Tetragonal Cr3Pt4Cu from first principles

This crystal was modelled from Fe3Pt4Cu (P4/mmm; itself a constructed crystal) by replacing Fe by Cr.

How was it computed?
We optimised the atoms and lattice with plane-wave PBEsol in our DFT code, keeping the symmetry. For comparison we relaxed it with the machine-learned potential SevenNet-l3i5.

Computing times, on virtual CPUs of a shared AMD EPYC server
Method | k-points | One run
PBEsol (our DFT code) | 13×13×3 | 80 s on 1 CPU
MVS (VASP) | 13×13×3 | not given
SevenNet-l3i5 | n/a | under 1 s on 1 CPU
PBEsol+DMFT (w2dynamics) | 14×14×2 | not given
One run is the wall time to compute the 8-atom cell from scratch, at fixed geometry with those k-points, plus any analysis of its bands, orbitals and charges, which differs between methods. DMFT's k-points and times are for primitive cells, which can have fewer atoms, and one run covers its bands and all the iterations of its loop.

Bulk Cr3Pt4Cu was computed with parallel spins. At its relaxed geometry under PBEsol, the lower of two antiparallel starts ends about 645 meV per magnetic atom lower, so the moment, gap and stability given are not the ground state's.

What does the calculation predict?
Property | Method and value
Formation energy (eV/atom) | PBEsol gives −0.178, SevenNet-l3i5 gives −0.230
Spin moment per atom (μB) | PBEsol gives 0.17
Volume per atom (Å³) | PBEsol gives 13.17, SevenNet-l3i5 gives 13.83
Bulk modulus (GPa) | PBEsol gives 266, SevenNet-l3i5 gives 161

It has no band gap in PBEsol, and the states at the Fermi level are mainly Cr d and Pt d. With 17×17×4 k-points in place of 13×13×3, PBEsol gives a spin moment per atom of 0.21 μB. MVS in the program VASP disagrees on the spin moment per atom, giving 1.15 μB. LDA in the program GPAW disagrees on the spin moment per atom, giving 0.00 μB. r2SCAN in our DFT code has no result, as it relaxes the crystal to another structure. The hybrid HSE06 in our DFT code has no result, as it relaxes the crystal to another structure. Dynamical mean-field theory (PBEsol+DMFT in w2dynamics; U = 4.5 eV and J = 0.7 eV on Cr d) describes the paramagnet at 600 K. Such results depend on U and J. The paramagnet is a metal whose quasiparticles are damped, so its mass enhancement is rough. It has a mass enhancement of 2.6 and unscreened d moments of up to 1.8 μB.

What is known of its stability?
At 0 K, PBEsol finds no imaginary vibration at the zone centre.

Where are the atoms?
The crystal is tetragonal (P4/mmm). Its primitive cell in JSON:
{"lattice_angstrom": [[2.6551, 0.0, 0.0], [0.0, 2.6551, 0.0], [0.0, 0.0, 14.9452]], "species": ["Cr", "Cr", "Cr", "Cu", "Pt", "Pt", "Pt", "Pt"], "fractional": [[0.0, 0.0, 0.0], [0.0, 0.0, 0.2541], [0.0, 0.0, 0.7459], [0.0, 0.0, 0.5], [0.5, 0.5, 0.1259], [0.5, 0.5, 0.8741], [0.5, 0.5, 0.3721], [0.5, 0.5, 0.6279]]}